Relaxed structures: R-3m RbPrSe2(10-14) on Fd-3m Ge(100)

2 cells of RbPrSe2(10-14) on 5 of Ge(100), with [1-210] along [01-3]; the film is strained by +2.2% and −4.8% in the plane and +0.9% along its normal. The learned potential PET-MAD placed the film on the substrate, for up to three pairs of terminations. DFT then relaxed up to 6 Å on each side of the interface, with the rest of the substrate held and the rest of the film rigid, and the same atoms of each slab alone.

The interface (80 Ge, 10 H, 12 Pr, 12 Rb and 24 Se atoms), relaxed in r2SCAN+rVV10:
138
Lattice="4.0008 8.0016 0 -8.0016 4.0008 0 0 0 56" pbc="T T F"
H -2.807 2.016 7.301
H -1.188 2.007 7.306
H -6.807 6.016 7.301
H -5.189 6.008 7.306
H -2.807 6.016 7.301
H -1.188 6.008 7.306
H 1.194 6.016 7.301
H 2.812 6.008 7.306
H -2.807 10.017 7.301
H -1.188 10.009 7.306
Ge -3.996 2.009 8.245
Ge 0.005 2.009 8.245
Ge -3.996 6.01 8.245
Ge 0.005 6.01 8.245
Ge -3.996 10.011 8.245
Ge 0.003 0.008 9.623
Ge -3.997 4.009 9.623
Ge 0.003 4.009 9.623
Ge -3.997 8.01 9.623
Ge 0.003 8.01 9.623
Ge -5.998 4.005 11.032
Ge -1.997 4.005 11.032
Ge 2.004 4.005 11.032
Ge -1.997 8.006 11.032
Ge 2.004 8.006 11.032
Ge -1.999 2.005 12.453
Ge -6 6.005 12.453
Ge -1.999 6.005 12.453
Ge 2.001 6.005 12.453
Ge -2 10.006 12.453
Ge -4.001 2 13.869
Ge 0 2 13.869
Ge -4.001 6.001 13.869
Ge 0 6.001 13.869
Ge -4.001 10.002 13.869
Ge 0 0 15.284
Ge -4.001 4.001 15.284
Ge 0 4.001 15.284
Ge -4.001 8.002 15.284
Ge 0 8.002 15.284
Ge -6.001 4.001 16.698
Ge -2 4.001 16.698
Ge 2 4.001 16.698
Ge -2 8.002 16.698
Ge 2 8.002 16.698
Ge -2 2 18.113
Ge -6.001 6.001 18.113
Ge -2 6.001 18.113
Ge 2 6.001 18.113
Ge -2 10.002 18.113
Ge -4.001 2 19.527
Ge 0 2 19.527
Ge -4.001 6.001 19.527
Ge 0 6.001 19.527
Ge -4.001 10.002 19.527
Ge 0 0 20.942
Ge -4.001 4.001 20.942
Ge 0 4.001 20.942
Ge -4.001 8.002 20.942
Ge 0 8.002 20.942
Ge -6.001 4.001 22.356
Ge -2 4.001 22.356
Ge 2 4.001 22.356
Ge -2 8.002 22.356
Ge 2 8.002 22.356
Ge -2 2 23.771
Ge -6.001 6.001 23.771
Ge -2 6.001 23.771
Ge 2 6.001 23.771
Ge -2 10.002 23.771
Ge 0.01 1.933 25.178
Ge -3.995 2.089 25.159
Ge -0.003 5.938 25.177
Ge -4.006 6.056 25.187
Ge -4.008 10.008 25.225
Ge -0.017 8.028 26.438
Ge -0.027 3.897 26.613
Ge -3.998 4.088 26.609
Ge -3.993 8.027 26.676
Ge -3.99 11.984 26.69
Ge -1.901 7.926 27.97
Ge 1.904 8.13 28.009
Ge -2.03 3.945 28.058
Ge -5.959 4.069 28.1
Ge -5.99 7.861 28.117
Ge 1.012 6.002 28.772
Ge -1.333 9.957 29.241
Ge -1.391 5.949 29.364
Ge -2.598 2.008 29.541
Ge -6.546 5.936 29.632
Se -2.635 9.704 31.406
Se -4.769 5.634 31.558
Rb 1.946 4.765 31.993
Rb -0.16 0.722 32.222
Pr -3.894 2.749 32.174
Pr -2.036 6.767 32.235
Se 0.682 7.837 32.519
Se -1.231 3.954 32.58
Se -4.195 2.849 35.148
Se -2.231 6.875 35.211
Rb -5.452 5.966 35.33
Rb -3.419 9.99 35.431
Pr -1.414 3.978 35.47
Pr 0.581 7.959 35.454
Se -0.65 1.075 35.674
Se 1.376 5.08 35.664
Se -1.473 3.998 38.445
Se 0.528 7.999 38.445
Pr -0.703 1.107 38.664
Rb -4.706 3.107 38.664
Pr 1.297 5.108 38.664
Rb -2.706 7.107 38.664
Se -5.938 6.218 38.885
Se -3.938 10.219 38.885
Se -0.736 1.129 41.669
Se 1.264 5.13 41.669
Rb -1.969 4.239 41.889
Pr -5.968 6.24 41.889
Rb 0.031 8.24 41.889
Pr -3.968 10.241 41.889
Se -5.202 3.349 42.109
Se -3.202 7.35 42.109
Se -5.982 6.241 44.932
Se -3.981 10.242 44.932
Rb -1.173 1.34 45.154
Pr -5.227 3.365 45.152
Rb 0.828 5.341 45.154
Pr -3.227 7.365 45.152
Se -2.407 4.457 45.273
Se -0.407 8.457 45.273
Se -5.139 3.319 48.147
Se -3.139 7.32 48.147
Pr -2.313 4.406 48.18
Pr -0.313 8.407 48.18
Rb -6.387 6.449 48.55
Rb -4.387 10.45 48.55
Se -1.665 1.585 48.598
Se 0.336 5.586 48.598

The strained slab of R-3m RbPrSe2(10-14) alone (12 Pr, 12 Rb and 24 Se atoms), relaxed in r2SCAN+rVV10:
48
Lattice="4.0008 8.0016 0 -8.0016 4.0008 0 0 0 30.24" pbc="T T F"
Rb 1.856 4.841 6.835
Rb -0.144 0.839 6.855
Se -4.858 5.697 6.857
Se -2.856 9.697 6.852
Pr -4.212 2.874 7.286
Se -1.394 3.965 7.287
Pr -2.212 6.874 7.287
Se 0.606 7.966 7.287
Se -4.125 2.828 10.151
Se -2.125 6.829 10.151
Pr -1.308 3.92 10.27
Rb -5.37 5.95 10.278
Pr 0.692 7.92 10.27
Rb -3.371 9.951 10.272
Se -0.568 1.048 10.483
Se 1.433 5.049 10.483
Se -1.363 3.947 13.286
Se 0.637 7.948 13.286
Pr -0.594 1.056 13.506
Rb -4.596 3.056 13.506
Pr 1.407 5.057 13.506
Rb -2.596 7.057 13.506
Se -5.829 6.167 13.727
Se -3.829 10.168 13.727
Se -0.627 1.079 16.511
Se 1.373 5.079 16.511
Rb -1.86 4.188 16.73
Pr -5.859 6.189 16.73
Rb 0.14 8.189 16.73
Pr -3.858 10.19 16.73
Se -5.093 3.299 16.951
Se -3.092 7.3 16.951
Se -5.872 6.191 19.774
Se -3.872 10.191 19.774
Rb -1.063 1.29 19.996
Pr -5.118 3.314 19.994
Rb 0.937 5.291 19.996
Pr -3.118 7.315 19.994
Se -2.298 4.406 20.114
Se -0.297 8.407 20.114
Se -5.03 3.269 22.989
Pr -2.204 4.356 23.022
Se -3.029 7.27 22.989
Pr -0.204 8.356 23.022
Se -1.555 1.535 23.439
Se 0.445 5.536 23.439
Rb -6.278 6.398 23.391
Rb -4.278 10.399 23.391
